Relaxed point defects in Zn5Mg3Pt4O16 (P2/m)

Each is one defect in a periodic cell, named by the atoms that it adds and removes. Nearby atoms may have rearranged, and its site needn't be the most stable one. Unless it was free, the lattice is the bulk crystal's, which may come from another functional.

Pt in place of one O atom (Mg12O63Pt17Zn20, charge +2), loosely relaxed in r2SCAN:
112
Lattice="-11.806 0 0.0227 -5.8717 6.1288 -8.5216 -5.8717 -6.1288 -8.5216" pbc="T T T"
Mg -14.713 -0.008 -16.96
Zn -11.721 -0.015 -16.954
O -20.501 -0.013 -14.98
O -17.795 -0.011 -14.951
O -14.577 -0.022 -14.912
O -11.918 -0.019 -14.88
Pt -13.246 1.517 -14.862
Zn -16.184 -0.049 -13.682
Zn -10.278 -0.037 -13.691
O -13.242 -1.716 -12.864
O -19.141 -1.639 -12.916
O -19.151 1.549 -12.941
Mg -17.623 2.743 -12.87
Mg -20.653 2.773 -12.863
Mg -20.633 -2.99 -12.817
Mg -17.643 -2.995 -12.824
O -13.255 1.591 -12.829
O -16.169 -1.669 -12.677
O -10.294 -1.66 -12.689
O -16.112 1.614 -12.686
O -10.353 1.633 -12.699
Mg -11.843 2.945 -12.727
Mg -14.663 2.965 -12.732
Zn -19.148 -0.059 -11.856
Zn -13.247 -0.08 -11.881
O -17.562 -3.069 -10.66
O -14.856 -3.073 -10.693
O -11.61 -3.066 -10.703
O -8.906 -3.063 -10.676
Pt -16.195 -1.542 -10.651
Pt -10.27 -1.535 -10.663
O -11.599 -0.006 -10.677
Pt -10.251 1.521 -10.657
O -17.592 3.004 -10.672
O -8.865 3.006 -10.685
O -14.927 3.104 -10.719
O -11.528 3.11 -10.729
Pt -16.199 -4.587 -10.626
Pt -10.268 -4.582 -10.636
O -17.533 -0.018 -10.632
O -14.858 -0.015 -10.631
O -8.923 -0.015 -10.606
Pt -16.207 1.513 -10.646
Zn -13.229 -3.082 -9.463
Zn -13.228 3.092 -9.436
Zn -7.328 -3.038 -9.333
Zn -7.323 3.023 -9.343
O -16.148 4.677 -8.66
O -10.321 4.684 -8.675
O -16.186 -4.724 -8.605
O -10.297 -4.722 -8.615
O -16.208 -1.421 -8.627
O -10.273 -1.422 -8.638
Mg -14.733 -0.007 -8.567
Zn -11.782 -0.012 -8.583
O -16.211 1.398 -8.638
O -10.263 1.399 -8.649
O -13.27 -4.731 -8.472
O -13.277 -1.422 -8.517
Mg -8.825 -0.016 -8.479
Zn -5.872 -0.016 -8.483
O -13.27 1.426 -8.463
O -7.368 -4.708 -8.361
O -13.266 4.724 -8.445
O -7.362 4.703 -8.386
O -7.362 -1.412 -8.327
O -7.359 1.377 -8.349
Zn -10.311 3.043 -7.65
Zn -16.244 -3.065 -7.631
Zn -10.308 -3.065 -7.643
Zn -16.239 3.043 -7.635
Pt -13.275 -4.627 -6.458
Pt -13.272 -1.53 -6.473
O -14.6 0.019 -6.514
O -11.946 0.018 -6.491
O -14.61 -3.085 -6.392
O -11.936 -3.089 -6.4
Pt -13.27 1.559 -6.445
O -14.622 3.079 -6.392
O -11.921 3.08 -6.4
Pt -13.271 4.603 -6.421
Pt -7.372 4.561 -6.362
O -8.73 -3.069 -6.287
O -6.013 -3.072 -6.286
Pt -7.368 -1.551 -6.315
O -8.727 -0.03 -6.34
O -6.014 -0.032 -6.295
Pt -7.367 1.502 -6.33
O -8.712 3.03 -6.345
O -6.024 3.034 -6.347
Zn -10.412 0.077 -5.188
Zn -4.296 0.087 -5.196
O -13.27 1.82 -4.422
O -7.377 -1.717 -4.283
O -7.369 1.644 -4.306
Mg -5.886 3.043 -4.251
Mg -8.843 3.037 -4.244
O -11.063 -1.496 -4.121
O -3.588 -1.455 -4.121
O -10.349 1.678 -4.137
O -4.371 1.689 -4.147
Pt -13.229 -1.366 -4.014
Zn -7.369 -0.014 -3.349
Zn -13.283 0.794 -2.89
O -5.66 -0.034 -2.185
Pt -10.453 -1.531 -2.135
Pt -4.255 -1.526 -2.147
O -9.047 -0.034 -2.13
O -11.708 0.068 -1.979
O -3.013 0.079 -1.954
Zn -5.911 -0.012 -0.058
Mg -8.857 -0.014 -0.039

Pt in place of one O atom (Mg12O63Pt17Zn20, charge -2), loosely relaxed in r2SCAN:
112
Lattice="-11.806 0 0.0227 -5.8717 6.1288 -8.5216 -5.8717 -6.1288 -8.5216" pbc="T T T"
Mg -20.621 -0.015 -16.984
Pt -17.058 0.109 -14.972
Pt -19.044 -1.517 -14.905
O -20.417 -0.003 -14.923
O -14.696 0.005 -14.927
O -11.902 -0.009 -14.9
Pt -13.276 1.502 -14.901
Zn -10.211 -0.009 -13.697
Zn -15.596 -0.017 -13.056
O -19.105 -1.684 -12.867
O -13.261 -1.667 -12.864
O -13.276 1.628 -12.864
O -19.13 1.678 -12.867
Mg -11.759 3.042 -12.806
Mg -17.662 3.058 -12.772
O -10.273 -1.664 -12.704
O -10.282 1.649 -12.703
O -16.13 -1.751 -12.574
O -16.145 1.72 -12.573
Zn -19.089 -0.006 -11.938
Zn -13.11 -0.025 -11.859
O -11.624 -3.062 -10.722
O -8.909 -3.073 -10.732
Pt -10.254 -1.549 -10.673
Pt -10.256 1.52 -10.674
O -11.624 3.045 -10.717
O -8.917 3.056 -10.725
O -17.54 -3.094 -10.636
O -14.825 -3.099 -10.634
Pt -16.184 -1.578 -10.577
O -17.519 -0.018 -10.617
O -14.833 -0.028 -10.625
O -11.586 -0.021 -10.634
O -8.9 -0.013 -10.633
Pt -16.19 1.545 -10.577
O -17.548 3.076 -10.643
O -14.833 3.077 -10.634
Pt -16.191 4.594 -10.621
Zn -13.198 -3.054 -9.405
Zn -7.353 -3.079 -9.405
Zn -13.211 3.047 -9.398
Zn -7.346 3.06 -9.41
O -10.283 -4.717 -8.715
O -10.288 4.684 -8.711
O -16.216 -4.735 -8.596
O -10.277 -1.451 -8.642
O -16.208 -1.415 -8.566
O -16.203 1.378 -8.571
O -10.276 1.406 -8.648
O -16.212 4.698 -8.595
Mg -14.736 -0.01 -8.491
Zn -11.757 -0.02 -8.49
Mg -8.833 -0.018 -8.524
Zn -5.891 -0.012 -8.505
Zn -5.897 6.107 -8.511
O -13.3 -4.706 -8.435
O -7.398 -4.734 -8.402
O -13.272 -1.408 -8.409
O -7.383 -1.43 -8.401
O -13.264 1.394 -8.41
O -7.384 1.404 -8.41
O -13.288 4.702 -8.441
O -7.399 4.712 -8.413
Zn -16.23 -3.076 -7.585
Zn -10.349 -3.127 -7.616
Zn -16.21 3.032 -7.576
Zn -10.333 3.072 -7.634
Pt -13.221 -4.589 -6.385
O -6.065 -3.101 -6.359
Pt -13.295 -1.532 -6.374
Pt -7.395 -1.544 -6.378
O -14.636 0.011 -6.416
O -11.915 -0.009 -6.378
O -8.748 -0.003 -6.416
O -6.042 0.001 -6.381
Pt -13.278 1.526 -6.379
Pt -7.382 1.517 -6.384
O -6.022 3.025 -6.361
Pt -7.386 4.589 -6.384
O -8.755 -3.098 -6.337
O -14.718 -2.975 -6.328
O -11.923 -3.018 -6.343
O -14.691 2.956 -6.337
O -11.897 3.013 -6.349
O -8.734 3.046 -6.342
Zn -4.406 0.004 -5.176
Zn -10.334 -0.009 -5.126
O -7.356 1.654 -4.352
Mg -14.744 -3.074 -4.289
O -13.271 -1.673 -4.346
O -7.37 -1.687 -4.347
O -13.258 1.658 -4.349
Mg -14.73 3.068 -4.304
Mg -11.78 3.054 -4.254
Mg -5.872 3.06 -4.294
Mg -8.835 -3.035 -4.224
O -4.417 -1.681 -4.228
O -4.402 1.677 -4.241
Mg -8.818 3.005 -4.222
O -10.315 -1.66 -4.13
O -10.307 1.641 -4.127
Zn -13.258 -0.009 -3.392
Zn -7.405 -0.014 -3.403
Pt -4.395 -1.55 -2.204
O -5.735 -0.009 -2.239
O -3.043 -0.017 -2.153
Pt -4.39 1.531 -2.21
O -11.668 -0.014 -2.111
O -8.959 -0.013 -2.07
Pt -10.316 1.51 -2.099
Zn -6.036 -0.013 -0.242
Mg -2.988 -0.015 -0.046

Pt in place of one O atom (Mg12O63Pt17Zn20, charge +1, atomic moments summing to 0.9 μB), loosely relaxed in r2SCAN:
112
Lattice="-11.806 0 0.0227 -5.8717 6.1288 -8.5216 -5.8717 -6.1288 -8.5216" pbc="T T T"
Mg -14.714 -0.008 -16.977
Zn -11.724 -0.019 -16.978
O -20.498 -0.014 -14.983
O -17.796 -0.013 -14.954
O -14.579 -0.021 -14.922
O -11.914 -0.018 -14.893
Pt -13.244 1.516 -14.864
Zn -16.183 -0.04 -13.687
Zn -10.279 -0.032 -13.695
O -13.241 -1.709 -12.873
O -19.141 -1.632 -12.919
O -19.145 1.552 -12.937
Mg -20.632 -2.987 -12.819
Mg -17.644 -2.99 -12.827
O -13.247 1.588 -12.831
Mg -20.641 2.788 -12.837
Mg -17.63 2.768 -12.848
O -16.167 -1.662 -12.682
O -10.294 -1.656 -12.693
O -16.117 1.622 -12.687
O -10.345 1.635 -12.699
Mg -11.839 2.946 -12.713
Mg -14.649 2.957 -12.711
Zn -19.147 -0.055 -11.852
Zn -13.247 -0.076 -11.874
O -17.569 -3.061 -10.67
O -14.837 -3.064 -10.701
O -11.627 -3.057 -10.71
O -8.894 -3.062 -10.684
Pt -16.192 -1.546 -10.652
Pt -10.272 -1.536 -10.664
O -11.614 -0.013 -10.673
Pt -10.266 1.505 -10.655
O -17.587 2.983 -10.673
O -8.873 2.981 -10.687
O -14.879 3.051 -10.707
O -11.577 3.054 -10.717
Pt -16.196 -4.571 -10.628
Pt -10.272 -4.572 -10.637
O -17.537 -0.022 -10.63
O -14.848 -0.021 -10.627
O -8.915 -0.02 -10.603
Pt -16.196 1.508 -10.644
Zn -13.228 -3.088 -9.463
Zn -13.225 3.062 -9.456
Zn -7.324 3.02 -9.362
Zn -7.326 -3.045 -9.341
O -16.151 4.676 -8.651
O -10.317 4.682 -8.666
O -16.18 -4.72 -8.606
O -10.302 -4.719 -8.615
O -16.207 -1.427 -8.628
O -10.272 -1.43 -8.637
Mg -14.728 -0.019 -8.566
Zn -11.791 -0.025 -8.584
O -16.208 1.387 -8.633
O -10.269 1.387 -8.644
O -13.27 -4.738 -8.466
O -13.278 -1.433 -8.516
Mg -8.827 -0.022 -8.482
Zn -5.875 -0.021 -8.489
O -13.273 1.409 -8.455
O -13.268 4.705 -8.451
O -7.369 -4.709 -8.363
O -7.361 1.375 -8.353
O -7.365 4.698 -8.395
O -7.363 -1.418 -8.325
Zn -10.316 3.042 -7.66
Zn -16.24 -3.068 -7.624
Zn -10.308 -3.069 -7.635
Zn -16.234 3.041 -7.645
Pt -13.273 -4.627 -6.453
Pt -13.271 -1.536 -6.458
O -14.602 0.014 -6.51
O -11.945 0.015 -6.489
O -14.612 -3.09 -6.377
O -11.932 -3.093 -6.387
Pt -13.272 1.554 -6.444
O -6.025 3.033 -6.352
O -14.624 3.076 -6.394
O -11.921 3.077 -6.402
Pt -13.271 4.598 -6.427
Pt -7.371 4.565 -6.372
O -8.73 -3.067 -6.276
O -6.011 -3.069 -6.279
Pt -7.368 -1.549 -6.311
O -8.729 -0.03 -6.34
O -6.012 -0.031 -6.298
Pt -7.367 1.501 -6.334
O -8.712 3.031 -6.349
Zn -10.416 0.083 -5.181
Zn -4.295 0.089 -5.187
O -13.268 1.828 -4.428
O -7.374 -1.71 -4.281
O -7.368 1.647 -4.313
Mg -5.888 3.049 -4.253
O -4.375 1.698 -4.152
Mg -8.84 3.045 -4.247
O -11.078 -1.472 -4.118
O -3.596 -1.447 -4.122
O -10.343 1.69 -4.141
Pt -13.239 -1.323 -4.002
Zn -7.37 -0.005 -3.335
Zn -13.284 0.86 -2.853
Pt -4.259 -1.537 -2.154
O -5.664 -0.021 -2.184
Pt -10.45 -1.541 -2.139
O -9.045 -0.017 -2.131
O -11.718 0.113 -1.986
O -3.006 0.117 -1.962
Zn -5.912 -0.027 -0.066
Mg -8.858 -0.024 -0.046

Pt in place of one O atom (Mg12O63Pt17Zn20, charge -1, atomic moments summing to 0.9 μB), loosely relaxed in r2SCAN:
112
Lattice="-11.806 0 0.0227 -5.8717 6.1288 -8.5216 -5.8717 -6.1288 -8.5216" pbc="T T T"
Mg -20.627 -0.012 -16.988
O -20.43 -0.005 -14.922
O -14.653 0.01 -14.922
O -11.911 0.003 -14.898
Pt -17.117 0.06 -14.942
Pt -13.27 1.517 -14.905
Zn -10.221 -0.008 -13.688
Zn -15.572 -0.012 -13.075
O -19.118 -1.691 -12.871
O -13.261 -1.667 -12.867
O -13.272 1.636 -12.868
O -19.131 1.677 -12.869
Mg -17.659 3.056 -12.774
O -10.277 -1.666 -12.703
O -10.283 1.651 -12.7
O -16.133 -1.74 -12.586
O -16.142 1.717 -12.581
Zn -19.087 -0.01 -11.95
Zn -13.098 -0.019 -11.875
O -11.618 -3.062 -10.717
O -8.918 -3.074 -10.727
Pt -10.255 -1.548 -10.673
Pt -10.255 1.521 -10.672
O -11.617 3.045 -10.71
O -8.922 3.054 -10.719
O -17.534 -3.086 -10.64
O -14.835 -3.093 -10.636
Pt -16.184 -1.571 -10.587
O -17.513 -0.015 -10.621
O -14.838 -0.019 -10.63
O -11.583 -0.015 -10.638
O -8.908 -0.014 -10.639
Pt -16.187 1.542 -10.584
O -17.537 3.068 -10.639
O -14.839 3.072 -10.634
Pt -16.191 4.593 -10.624
Zn -13.202 -3.055 -9.4
Zn -7.35 -3.076 -9.406
Zn -13.211 3.045 -9.39
Zn -7.344 3.057 -9.402
O -10.289 -4.719 -8.706
O -10.29 4.688 -8.699
O -16.219 -4.733 -8.602
O -16.204 -1.414 -8.574
O -10.275 -1.445 -8.645
O -16.202 1.38 -8.575
O -10.275 1.405 -8.648
O -16.214 4.701 -8.598
Mg -14.733 -0.011 -8.489
Zn -11.755 -0.017 -8.489
Mg -8.829 -0.017 -8.525
Zn -5.887 -0.012 -8.503
Zn -5.898 6.112 -8.513
O -13.305 -4.706 -8.43
O -7.395 -4.728 -8.404
O -13.268 -1.409 -8.406
O -7.379 -1.428 -8.401
O -13.262 1.391 -8.408
O -7.38 1.403 -8.407
O -13.296 4.703 -8.438
O -7.396 4.712 -8.411
Zn -16.222 -3.075 -7.596
Zn -10.351 -3.114 -7.629
Zn -16.21 3.036 -7.587
Zn -10.337 3.067 -7.637
Pt -13.24 -4.587 -6.382
O -6.054 -3.097 -6.361
Pt -7.39 -1.551 -6.378
Pt -13.289 -1.53 -6.372
O -14.634 0 -6.41
O -11.918 -0.012 -6.374
O -8.733 -0.009 -6.412
O -6.049 -0.01 -6.377
Pt -13.28 1.518 -6.376
Pt -7.378 1.52 -6.381
O -11.909 3.014 -6.354
O -6.024 3.027 -6.363
Pt -13.199 4.602 -6.385
Pt -7.379 4.589 -6.385
O -8.748 -3.09 -6.341
O -14.697 -2.993 -6.335
O -11.924 -3.028 -6.348
O -14.678 2.97 -6.344
O -8.729 3.049 -6.346
Zn -4.407 -0.002 -5.166
Zn -10.332 -0.009 -5.123
O -7.36 1.655 -4.352
Mg -14.743 -3.075 -4.284
Mg -5.884 -3.083 -4.28
O -13.269 -1.677 -4.346
O -7.367 -1.687 -4.349
O -13.26 1.657 -4.349
Mg -14.736 3.06 -4.298
Mg -11.782 3.054 -4.258
Mg -5.875 3.057 -4.291
Mg -8.834 -3.032 -4.225
O -4.412 -1.684 -4.217
O -4.405 1.671 -4.229
Mg -8.821 3.008 -4.228
O -10.314 -1.662 -4.131
O -10.308 1.645 -4.131
Zn -13.26 -0.011 -3.397
Zn -7.404 -0.014 -3.407
Pt -4.396 -1.551 -2.192
O -5.732 -0.011 -2.232
O -3.053 -0.016 -2.151
Pt -4.393 1.53 -2.2
O -11.661 -0.012 -2.116
O -8.969 -0.012 -2.076
Pt -10.318 1.515 -2.104
Zn -6.033 -0.008 -0.232
Mg -2.987 -0.011 -0.036

Pt in place of one Mg atom (Mg11O64Pt17Zn20, charge +2), loosely relaxed in r2SCAN:
112
Lattice="-11.806 0 0.0227 -5.8717 6.1288 -8.5216 -5.8717 -6.1288 -8.5216" pbc="T T T"
Pt -13.24 -1.534 -14.899
O -20.473 0.003 -14.926
O -17.801 0.001 -14.894
O -14.581 -0.001 -14.934
O -11.902 0.002 -14.898
Pt -19.115 1.518 -14.908
Pt -13.243 1.531 -14.896
Zn -10.275 -0.054 -13.715
Zn -16.151 -0.012 -13.634
O -19.144 -1.667 -12.863
O -13.24 -1.672 -12.876
O -19.147 1.671 -12.856
O -13.238 1.658 -12.867
Mg -11.82 3.064 -12.762
O -16.184 -1.671 -12.671
O -10.281 -1.665 -12.683
O -16.186 1.659 -12.68
O -10.278 1.673 -12.692
Zn -13.273 -0.012 -11.913
Zn -19.151 -0.056 -11.832
O -17.531 -3.065 -10.663
O -14.84 -3.065 -10.67
O -11.627 -3.065 -10.68
O -8.947 -3.065 -10.686
Pt -10.288 -1.536 -10.656
O -17.521 0.002 -10.651
O -11.623 0.001 -10.654
Pt -16.182 1.532 -10.651
O -17.53 3.064 -10.691
O -14.841 3.064 -10.68
O -11.638 3.064 -10.679
O -8.942 3.065 -10.743
Pt -16.185 -1.536 -10.647
O -14.844 -0.001 -10.613
O -8.95 0.004 -10.621
Pt -10.309 1.519 -10.64
Zn -13.23 -3.064 -9.408
Zn -7.341 -3.064 -9.408
Zn -13.258 3.064 -9.382
Zn -7.183 3.064 -9.336
O -16.185 -4.723 -8.617
O -10.292 -4.721 -8.633
O -16.184 -1.409 -8.617
O -10.292 -1.411 -8.633
O -16.194 1.415 -8.626
O -10.286 1.415 -8.643
O -16.194 4.711 -8.626
O -10.286 4.711 -8.643
Mg -8.822 -6.12 -8.512
Mg -14.73 0.009 -8.513
Zn -11.776 0 -8.513
Mg -8.823 -0.009 -8.512
Zn -5.873 -0.001 -8.524
Mg -14.729 6.118 -8.513
O -13.267 -4.712 -8.383
O -7.358 -4.713 -8.4
O -13.266 -1.416 -8.383
O -7.358 -1.415 -8.399
O -13.26 1.41 -8.391
O -7.368 1.408 -8.407
O -13.26 4.719 -8.392
O -7.367 4.722 -8.408
Zn -16.365 -3.066 -7.687
Zn -10.294 -3.065 -7.642
Zn -16.211 3.063 -7.616
Zn -10.322 3.063 -7.617
Pt -13.243 -1.521 -6.387
Pt -7.371 -1.532 -6.374
O -14.601 -0.005 -6.404
O -11.93 -0.002 -6.371
O -8.71 0 -6.412
O -6.03 -0.003 -6.375
Pt -13.264 1.536 -6.369
Pt -7.368 1.533 -6.377
O -8.711 3.064 -6.355
O -6.023 3.064 -6.361
Pt -13.265 4.591 -6.368
O -14.611 -3.066 -6.281
O -11.914 -3.066 -6.346
O -8.71 -3.065 -6.345
O -6.023 -3.065 -6.335
O -14.606 3.063 -6.339
O -11.924 3.063 -6.344
Zn -4.401 0.054 -5.193
Zn -10.28 0.011 -5.112
O -7.369 1.669 -4.354
Mg -11.732 -3.065 -4.264
Mg -8.84 -3.065 -4.252
Pt -2.937 -3.065 -4.262
O -13.275 -1.674 -4.333
O -7.366 -1.661 -4.345
O -13.272 1.664 -4.341
Mg -8.84 3.064 -4.252
Mg -5.891 3.064 -4.26
Mg -2.938 3.064 -4.263
O -10.314 -1.659 -4.158
O -4.406 -1.672 -4.17
O -4.409 1.666 -4.161
Mg -11.79 3.064 -4.242
O -10.312 1.67 -4.149
Zn -7.402 0.011 -3.391
Zn -13.279 0.054 -3.311
Pt -10.31 -1.534 -2.129
Pt -4.437 -1.521 -2.118
O -11.649 -0.004 -2.128
O -8.972 -0.001 -2.091
O -5.751 -0.003 -2.132
O -3.079 -0.006 -2.1
Pt -10.313 1.535 -2.125
Pt -4.416 1.534 -2.134
Zn -5.904 -0.001 0.009
Zn -0.001 0 -0.003

Pt in place of one Mg atom (Mg11O64Pt17Zn20, charge +1, atomic moments summing to 0.9 μB), loosely relaxed in r2SCAN:
112
Lattice="-11.806 0 0.0227 -5.8717 6.1288 -8.5216 -5.8717 -6.1288 -8.5216" pbc="T T T"
Mg -14.686 0.01 -17.012
Pt -13.227 -1.534 -14.883
O -20.488 0.01 -14.947
O -17.807 -0.009 -14.886
O -14.564 0.005 -14.914
O -11.89 0.006 -14.879
Pt -13.223 1.539 -14.882
Zn -10.259 -0.023 -13.679
Zn -16.17 -0.011 -13.646
O -19.152 -1.663 -12.866
O -13.235 -1.676 -12.858
O -19.148 1.663 -12.925
O -13.23 1.663 -12.853
Mg -11.754 -3.065 -12.773
O -16.189 -1.674 -12.689
O -10.272 -1.662 -12.68
O -16.194 1.665 -12.695
Mg -11.794 3.064 -12.731
O -10.276 1.665 -12.623
Zn -19.166 -0.023 -11.868
Zn -13.253 -0.011 -11.901
O -17.539 -3.065 -10.677
O -14.855 -3.065 -10.68
O -11.61 -3.064 -10.683
O -8.929 -3.065 -10.68
Pt -16.197 -1.53 -10.665
Pt -10.273 -1.532 -10.653
O -17.536 0.005 -10.669
O -11.616 -0.009 -10.662
Pt -16.201 1.536 -10.666
O -17.555 3.063 -10.7
O -14.855 3.064 -10.684
O -14.858 0.005 -10.633
O -8.937 0.01 -10.6
Pt -10.298 1.529 -10.582
O -11.64 3.064 -10.627
Pt -10.297 4.598 -10.581
O -8.975 3.064 -10.465
Zn -13.233 -3.064 -9.425
Zn -7.328 -3.064 -9.399
Zn -13.272 3.064 -9.378
Zn -7.257 3.064 -9.336
O -16.201 -4.731 -8.642
O -10.28 -4.722 -8.63
O -16.201 -1.401 -8.643
O -10.279 -1.41 -8.63
O -16.2 1.418 -8.64
O -10.291 1.396 -8.579
O -16.199 4.708 -8.64
O -10.291 4.73 -8.579
Mg -14.738 0.01 -8.535
Zn -11.776 -0.001 -8.513
Mg -8.814 -0.011 -8.491
Zn -5.873 -0.001 -8.524
O -13.261 -4.731 -8.446
O -7.353 -4.709 -8.385
O -13.261 -1.397 -8.446
O -7.352 -1.419 -8.385
O -13.273 1.409 -8.395
O -7.351 1.4 -8.382
O -13.272 4.72 -8.395
O -7.35 4.73 -8.382
Zn -16.294 -3.065 -7.687
Zn -10.28 -3.065 -7.647
Zn -16.225 3.063 -7.627
Zn -10.32 3.063 -7.599
O -14.575 -3.065 -6.559
Pt -13.254 -4.601 -6.445
O -11.912 -3.065 -6.398
Pt -13.253 -1.529 -6.444
Pt -7.352 -1.539 -6.36
O -14.616 -0.011 -6.425
O -11.937 0.009 -6.363
O -8.693 -0.007 -6.392
O -6.018 -0.006 -6.357
Pt -13.28 1.531 -6.372
Pt -7.355 1.531 -6.361
Pt -13.28 4.596 -6.372
O -8.698 -3.065 -6.34
O -5.996 -3.065 -6.325
O -14.624 3.064 -6.345
O -11.943 3.063 -6.342
O -8.699 3.063 -6.345
O -6.012 3.063 -6.347
Zn -4.387 0.022 -5.157
Zn -10.299 0.01 -5.124
O -13.276 -1.666 -4.403
Mg -11.759 -3.065 -4.294
Mg -8.841 -3.065 -4.252
Pt -2.938 -3.065 -4.262
O -7.358 -1.666 -4.331
O -13.28 1.66 -4.344
O -7.364 1.673 -4.337
Mg -11.799 3.064 -4.252
Mg -8.84 3.064 -4.251
Mg -2.937 3.064 -4.263
O -10.322 -1.664 -4.172
O -10.317 1.675 -4.167
O -4.4 1.662 -4.159
O -4.405 -1.664 -4.1
Zn -7.382 0.009 -3.379
Zn -13.294 0.021 -3.346
Pt -10.329 -1.539 -2.144
O -11.664 -0.007 -2.146
O -8.987 -0.007 -2.111
O -5.744 0.007 -2.139
O -3.066 -0.011 -2.078
Pt -10.325 1.531 -2.143
Pt -4.402 1.532 -2.131
Mg -8.866 -0.011 -0.013
Zn -5.904 -0.001 0.009
Zn -0.001 0 -0.003

Pt in place of one Zn atom (Mg12O64Pt17Zn19, charge +1, atomic moments summing to 0.9 μB), loosely relaxed in r2SCAN:
112
Lattice="-11.806 0 0.0227 -5.8717 6.1288 -8.5216 -5.8717 -6.1288 -8.5216" pbc="T T T"
Mg -14.731 -0.001 -17.003
O -20.506 0 -14.946
O -17.818 0 -14.902
O -14.594 0 -14.894
Pt -13.252 -1.535 -14.842
Pt -13.253 1.535 -14.841
O -11.931 0 -14.737
Zn -16.215 0 -13.627
Zn -10.221 0 -13.595
O -19.15 -1.663 -12.877
O -19.15 1.661 -12.877
Mg -11.752 -3.073 -12.76
O -13.245 -1.679 -12.837
O -13.245 1.677 -12.837
Mg -11.752 3.073 -12.76
O -16.185 -1.67 -12.678
O -10.272 -1.678 -12.671
O -16.186 1.671 -12.678
O -10.273 1.679 -12.671
Zn -19.141 -0.001 -11.902
Zn -13.237 -0.001 -11.882
O -17.529 -3.073 -10.691
O -14.837 -3.061 -10.676
O -11.608 -3.069 -10.67
O -8.921 -3.07 -10.674
Pt -16.187 -1.535 -10.655
O -17.521 -0.001 -10.653
O -11.602 -0.001 -10.658
Pt -16.187 1.534 -10.655
O -17.528 3.073 -10.691
O -14.837 3.06 -10.677
O -11.608 3.068 -10.671
O -8.921 3.069 -10.675
Pt -10.267 -1.533 -10.648
O -14.851 -0.001 -10.615
O -8.925 -0.001 -10.622
Pt -10.268 1.531 -10.648
Zn -13.215 -3.056 -9.402
Zn -7.312 -3.047 -9.43
Zn -7.312 3.046 -9.431
Zn -13.214 3.056 -9.402
O -16.207 -4.73 -8.665
O -16.207 4.728 -8.665
O -10.273 -4.713 -8.619
O -16.194 -1.422 -8.627
O -10.279 -1.409 -8.623
O -16.194 1.42 -8.627
O -10.279 1.407 -8.623
O -10.273 4.711 -8.62
Zn -17.678 0 -8.503
Mg -14.733 0 -8.512
Zn -11.775 0 -8.515
Mg -8.817 -0.001 -8.516
O -13.277 -4.711 -8.41
O -7.343 -4.728 -8.363
O -13.27 -1.407 -8.406
O -7.355 -1.42 -8.401
O -13.271 1.409 -8.406
O -7.356 1.421 -8.401
O -13.277 4.713 -8.41
O -7.343 4.729 -8.363
Zn -10.335 -3.056 -7.627
Zn -16.238 -3.048 -7.597
Zn -16.238 3.047 -7.597
Zn -10.334 3.055 -7.627
Pt -13.284 -4.6 -6.38
O -14.629 -3.069 -6.353
O -11.941 -3.069 -6.358
O -8.713 -3.061 -6.351
Pt -13.281 -1.532 -6.381
Pt -7.363 -1.535 -6.373
O -14.624 0 -6.406
O -11.948 0.001 -6.371
O -8.7 0 -6.412
O -6.029 0 -6.376
Pt -13.282 1.533 -6.381
Pt -7.363 1.533 -6.373
O -14.629 3.069 -6.354
O -11.941 3.068 -6.359
O -8.712 3.06 -6.352
Pt -13.284 4.6 -6.38
O -6.022 -3.074 -6.338
O -6.023 3.073 -6.338
Zn -10.314 0 -5.144
Zn -4.408 0 -5.126
O -13.277 -1.68 -4.358
O -13.277 1.677 -4.358
O -7.364 1.669 -4.35
Mg -11.798 -3.074 -4.269
Mg -8.839 -3.065 -4.253
O -7.364 -1.672 -4.35
Mg -11.798 3.073 -4.269
Mg -8.839 3.064 -4.253
Mg -14.742 -3.065 -4.242
O -10.305 -1.678 -4.19
O -4.4 -1.662 -4.152
O -10.305 1.679 -4.19
O -4.4 1.663 -4.152
Mg -14.742 3.064 -4.242
Zn -13.329 -0.001 -3.435
Zn -7.335 -0.001 -3.401
O -11.619 -0.001 -2.291
Pt -10.298 -1.537 -2.186
Pt -10.298 1.536 -2.185
Pt -4.394 -1.528 -2.128
O -8.958 0 -2.135
O -5.731 -0.001 -2.127
O -3.042 -0.001 -2.082
Pt -4.393 1.527 -2.127
Pt -11.807 0 0.019
Mg -8.819 0 -0.026
Zn -5.903 0 0.006
